Relaxed surfaces of C5OZr6 (C2/m)

Miller indices refer to the conventional cell with roughly a = 5.7 Å, b = 10.0 Å, c = 5.7 Å, beta = 109.5°. A slab's termination, or an adsorbate's site, needn't be the most stable one. Unless it was free, the lattice is the bulk crystal's, which may come from another functional.

A (131) slab (20 C, 4 O and 24 Zr atoms), relaxed in RPBE:
48
Lattice="7.461 0 0 2.9897 8.9626 0 0 0 22.167" pbc="T T F"
C 5.961 2.983 7.546
C 7.486 7.47 7.55
C 3.003 1.488 7.556
Zr 8.2 2.238 7.643
C 8.939 4.497 7.562
Zr 6.757 5.213 7.647
O 4.486 5.974 7.552
C 10.443 8.961 7.551
Zr 5.234 0.749 7.658
Zr 3.722 3.68 7.656
Zr 9.668 6.744 7.66
Zr 5.259 8.263 7.657
O 5.233 0.744 9.83
Zr 2.931 1.517 9.937
C 8.205 2.235 9.887
Zr 6.002 3.044 9.919
C 3.731 3.723 9.87
Zr 1.503 4.482 9.887
C 6.721 5.227 9.876
Zr 4.473 5.972 9.949
C 9.702 6.733 9.873
Zr 7.443 7.409 9.931
C 5.239 8.223 9.871
Zr 3.044 8.945 9.918
Zr 8.18 2.184 12.248
Zr 3.789 3.711 12.23
Zr 6.666 5.246 12.249
Zr 2.267 6.782 12.236
Zr 5.237 8.218 12.218
C 7.46 0.001 12.291
Zr 5.217 0.746 12.28
C 2.989 1.504 12.297
C 5.976 2.992 12.28
O 8.949 4.484 12.337
C 4.471 5.967 12.296
C 7.469 7.458 12.294
Zr 7.424 0.015 14.52
Zr 2.998 1.547 14.511
Zr 5.981 2.99 14.525
Zr 8.947 4.478 14.509
Zr 4.451 5.927 14.51
Zr 7.503 7.446 14.507
C 5.242 0.731 14.605
C 0.759 2.244 14.621
C 3.717 3.74 14.611
C 6.728 5.229 14.616
C 9.685 6.721 14.617
O 5.224 8.216 14.615

A (131) slab with H added as an adsorbate (20 C, 1 H, 4 O and 24 Zr atoms), relaxed in RPBE with the first 24 atoms held:
49
Lattice="7.461 0 0 2.9897 8.9626 0 0 0 22.167" pbc="T T F"
C 3.003 1.488 6.306
C 5.961 2.983 6.296
C 8.939 4.497 6.312
O 4.486 5.974 6.302
C 7.486 7.47 6.3
C 10.443 8.961 6.301
Zr 5.234 0.749 6.408
Zr 8.2 2.238 6.393
Zr 3.722 3.68 6.406
Zr 6.757 5.213 6.397
Zr 9.668 6.744 6.41
Zr 5.259 8.263 6.407
O 5.233 0.744 8.58
C 8.205 2.235 8.637
C 3.731 3.723 8.62
Zr 1.503 4.482 8.637
C 6.721 5.227 8.626
C 9.702 6.733 8.623
C 5.239 8.223 8.621
Zr 2.931 1.517 8.687
Zr 6.002 3.044 8.669
Zr 4.473 5.972 8.699
Zr 7.443 7.409 8.681
Zr 3.044 8.945 8.668
C 0.001 0.001 11.03
Zr 5.216 0.744 11.003
C 2.986 1.502 11.038
Zr 8.179 2.18 10.988
C 5.977 2.995 11.035
Zr 3.788 3.703 10.97
Zr 6.657 5.245 11.011
C 4.47 5.967 11.05
Zr 2.27 6.79 10.973
Zr 5.238 8.225 10.963
O 8.947 4.478 11.094
C 7.47 7.453 11.053
Zr 2.99 1.536 13.247
Zr 1.538 4.449 13.239
Zr 4.398 5.942 13.243
Zr 7.534 7.498 13.244
Zr 7.437 0.021 13.256
Zr 5.964 2.943 13.254
C 5.242 0.74 13.363
C 0.761 2.244 13.371
C 3.702 3.743 13.361
C 6.71 5.257 13.432
C 9.69 6.728 13.368
O 5.207 8.238 13.358
H 6.782 4.949 14.519

A (10-1) slab (20 C, 4 O and 24 Zr atoms), relaxed in RPBE:
48
Lattice="6.6696 0 0 0 10.0141 0 0 0 22.2064" pbc="T T F"
C 1.683 1.67 7.565
C 4.995 1.695 7.566
O 1.661 5.007 7.569
C 5.01 5.007 7.587
C 1.683 8.344 7.565
C 4.995 8.319 7.566
Zr 3.336 0 7.666
Zr 6.667 0 7.671
Zr 3.362 3.296 7.677
Zr 6.643 3.305 7.667
Zr 3.362 6.718 7.677
Zr 6.643 6.709 7.667
O 3.339 0 9.84
C 6.667 0 9.902
Zr 1.63 1.703 9.939
C 0 3.331 9.894
C 3.334 3.325 9.893
Zr 5.007 5.007 9.896
C 0 6.683 9.894
C 3.334 6.69 9.893
Zr 1.63 8.311 9.939
Zr 5.039 1.704 9.957
Zr 1.665 5.007 9.973
Zr 5.039 8.31 9.957
Zr 0.003 0 12.234
Zr 3.298 3.303 12.249
Zr 3.298 6.711 12.249
Zr 3.331 0 12.31
C 1.668 1.676 12.312
C 5.003 1.682 12.314
Zr 0.038 3.304 12.267
C 1.671 5.007 12.305
Zr 0.038 6.71 12.267
C 1.668 8.338 12.312
C 5.003 8.332 12.314
O 4.998 5.007 12.366
Zr 1.694 1.702 14.54
Zr 4.976 1.711 14.529
Zr 1.671 5.007 14.536
Zr 5.002 5.007 14.54
Zr 1.694 8.312 14.54
Zr 4.976 8.303 14.529
O 0.007 0 14.637
C 3.328 0 14.62
C 3.342 3.312 14.64
C 6.654 3.337 14.641
C 3.342 6.703 14.64
C 6.654 6.677 14.641

A (10-1) slab with H added as an adsorbate (20 C, 1 H, 4 O and 24 Zr atoms), relaxed in RPBE with the first 24 atoms held:
49
Lattice="6.6696 0 0 0 10.0141 0 0 0 22.2064" pbc="T T F"
C 1.683 1.67 6.315
C 4.995 1.695 6.316
O 1.661 5.007 6.319
C 5.01 5.007 6.337
C 1.683 8.344 6.315
C 4.995 8.319 6.316
Zr 3.336 0 6.416
Zr 6.667 0 6.421
Zr 3.362 3.296 6.427
Zr 6.643 3.305 6.417
Zr 3.362 6.718 6.427
Zr 6.643 6.709 6.417
O 3.339 0 8.59
C 0 3.331 8.644
C 3.334 3.325 8.643
Zr 5.007 5.007 8.646
C 0 6.683 8.644
C 3.334 6.69 8.643
C 6.667 0 8.652
Zr 1.63 1.703 8.689
Zr 5.039 1.704 8.707
Zr 1.665 5.007 8.723
Zr 1.63 8.311 8.689
Zr 5.039 8.31 8.707
Zr 0.006 0 10.985
Zr 0.038 3.312 11.001
Zr 3.294 3.307 10.996
Zr 0.038 6.702 11.001
Zr 3.294 6.707 10.996
Zr 3.337 0 11.076
C 1.67 1.675 11.067
C 5.001 1.686 11.07
C 1.671 5.007 11.05
O 4.996 5.007 11.108
C 1.67 8.339 11.067
C 5.001 8.328 11.07
Zr 1.66 1.754 13.271
Zr 5.004 1.763 13.259
Zr 1.67 5.007 13.28
Zr 4.994 5.007 13.281
Zr 1.66 8.26 13.271
Zr 5.004 8.251 13.259
C 3.319 0 13.439
O 6.668 0 13.381
C 3.34 3.324 13.385
C 6.654 3.337 13.4
C 3.34 6.69 13.385
C 6.654 6.677 13.4
H 3.511 10.012 14.55
